Relaxed structures: R-3m RbHoS2(10-14) on F-43m ZnSe(110)

2 cells of RbHoS2(10-14) on 3 of ZnSe(110), with [1-210] along [1-10]; the film is strained by −0.8% and −5.0% in the plane and +1.5% along its normal. The learned potential PET-MAD placed the film on the substrate, for up to three pairs of terminations. DFT then relaxed up to 6 Å on each side of the interface, with the rest of the substrate held and the rest of the film rigid, and the same atoms of each slab alone.

The interface (14 Ho, 14 Rb, 28 S, 30 Se and 30 Zn atoms), relaxed in r2SCAN+rVV10:
116
Lattice="3.9914 0 0 0 16.9341 0 0 0 53.76" pbc="T T F"
Se 3.988 4.356 7.032
Se 3.988 10.001 7.032
Se 3.988 15.646 7.032
Zn 1.991 3.236 7.664
Zn 1.991 8.88 7.664
Zn 1.991 14.525 7.664
Zn 0.001 5.633 9.101
Zn 0.001 11.277 9.101
Zn 0.001 16.922 9.101
Se 1.995 1.408 9.202
Se 1.995 7.052 9.202
Se 1.995 12.697 9.202
Zn 1.997 2.833 11.2
Se 0.001 4.252 11.157
Zn 1.997 8.478 11.2
Se 0.001 9.897 11.157
Zn 1.997 14.122 11.2
Se 0.001 15.541 11.157
Zn 0 0 13.17
Se 1.996 1.411 13.17
Zn 0 5.645 13.17
Se 1.996 7.056 13.17
Zn 0 11.289 13.17
Se 1.996 12.701 13.17
Zn 1.996 2.822 15.166
Se 0 4.234 15.166
Zn 1.996 8.467 15.166
Se 0 9.878 15.166
Zn 1.996 14.112 15.166
Se 0 15.523 15.166
Zn 0 0 17.161
Se 1.996 1.411 17.161
Zn 0 5.645 17.161
Se 1.996 7.056 17.161
Zn 0 11.289 17.161
Se 1.996 12.701 17.161
Zn 1.996 2.822 19.157
Se 0 4.234 19.157
Zn 1.996 8.467 19.157
Se 0 9.878 19.157
Zn 1.996 14.112 19.157
Se 0 15.523 19.157
Zn 0 11.378 21.023
Se 1.996 6.923 21.102
Se 1.996 12.717 21.094
Zn 0 0.053 21.169
Se 1.996 1.503 21.248
Zn 0 5.5 21.311
Zn 1.996 8.505 22.898
Se 0 9.856 22.884
Zn 1.996 14.108 23.095
Se 0 15.461 23.086
Zn 1.996 2.798 23.386
Se 0 4.324 23.559
Zn 0.001 11.532 24.529
Se 1.996 7.607 25.101
Se 1.997 12.669 25.056
Se 1.996 1.111 25.215
Zn 0 16.595 25.244
Zn 0.001 6.303 25.364
Rb 1.997 3.877 27.058
S 0.001 15.328 27.226
S 0.001 6.279 27.754
Ho 1.996 0.085 28.012
Ho 1.996 8.168 28.034
Rb 1.995 12.688 28.193
S 0.001 9.994 28.256
S 0.001 1.831 28.473
S 1.997 8.011 30.726
S 1.997 16.484 30.659
Rb 0.001 5.487 30.882
Ho 0.001 9.818 31.033
Ho 0.001 1.405 31.093
Rb 0.001 14.107 31.153
S 1.997 11.643 31.343
S 1.997 3.153 31.423
S 0.001 1.169 33.809
S 0.001 9.636 33.809
Ho 1.996 3.007 34.084
Rb 1.997 7.242 34.086
Ho 1.996 11.474 34.084
Rb 1.997 15.709 34.086
S 3.991 4.847 34.364
S 3.991 13.314 34.364
S 1.997 2.894 36.827
S 1.997 11.361 36.827
Rb 0.001 0.5 37.104
Ho 0 4.732 37.102
Rb 0.001 8.967 37.104
Ho 0 13.199 37.102
S 1.995 6.572 37.382
S 1.995 15.039 37.382
S 0.001 4.62 39.845
S 0.001 13.087 39.845
Rb 1.997 2.225 40.122
Ho 1.996 6.457 40.12
Rb 1.997 10.692 40.122
Ho 1.996 14.924 40.12
S 3.991 8.297 40.4
S 3.991 16.764 40.4
S 1.997 6.348 42.894
S 1.997 14.815 42.894
Rb 0.002 3.978 43.237
Ho 0 8.133 43.16
Rb 0.002 12.445 43.237
Ho 0 16.6 43.16
S 1.994 1.533 43.329
S 1.994 10 43.329
S 0 8.131 45.939
S 0 16.598 45.939
Ho 1.996 1.543 45.971
Ho 1.996 10.01 45.971
S 0 3.228 46.485
S 0 11.695 46.485
Rb 1.999 5.726 46.672
Rb 1.999 14.193 46.672

The strained slab of R-3m RbHoS2(10-14) alone (14 Ho, 14 Rb and 28 S atoms), relaxed in r2SCAN+rVV10:
56
Lattice="3.9914 0 0 0 16.9341 0 0 0 33.6" pbc="T T F"
Rb 1.997 3.78 7.265
Rb 1.997 12.247 7.269
S 0 6.297 7.446
S 0 14.764 7.448
S 0.001 1.366 8.006
Ho 1.996 7.971 7.977
S 0 9.832 8.006
Ho 1.996 16.438 7.978
S 1.996 7.969 10.585
S 1.996 16.436 10.585
Rb 0.001 5.509 10.699
Rb 0 13.977 10.703
Ho 0 1.359 10.765
Ho 0.001 9.826 10.765
S 1.996 3.129 11.027
S 1.996 11.596 11.027
S 0.001 1.186 13.507
S 0.001 9.653 13.507
Ho 1.995 3.023 13.782
Rb 1.996 7.258 13.784
Ho 1.995 11.491 13.782
Rb 1.996 15.726 13.784
S 3.99 4.863 14.062
S 3.99 13.33 14.062
S 1.996 2.911 16.526
S 1.996 11.378 16.526
Rb 0 0.517 16.802
Ho 0 4.749 16.8
Rb 0 8.984 16.802
Ho 0 13.216 16.8
S 1.995 6.589 17.08
S 1.995 15.056 17.08
S 0.001 4.636 19.544
S 0.001 13.104 19.544
Rb 1.996 2.242 19.821
Ho 1.995 6.474 19.818
Rb 1.996 10.709 19.821
Ho 1.995 14.941 19.818
S 3.99 8.314 20.098
S 3.99 16.781 20.098
S 1.996 6.364 22.593
S 1.996 14.831 22.593
Rb 0.001 3.995 22.936
Ho 3.991 8.15 22.859
Rb 0.001 12.462 22.936
Ho 3.991 16.617 22.859
S 1.994 1.55 23.028
S 1.994 10.017 23.028
S 3.99 8.148 25.637
S 3.99 16.615 25.637
Ho 1.995 1.56 25.669
Ho 1.995 10.027 25.669
S 3.991 3.245 26.183
S 3.991 11.712 26.183
Rb 1.998 5.743 26.37
Rb 1.998 14.21 26.37
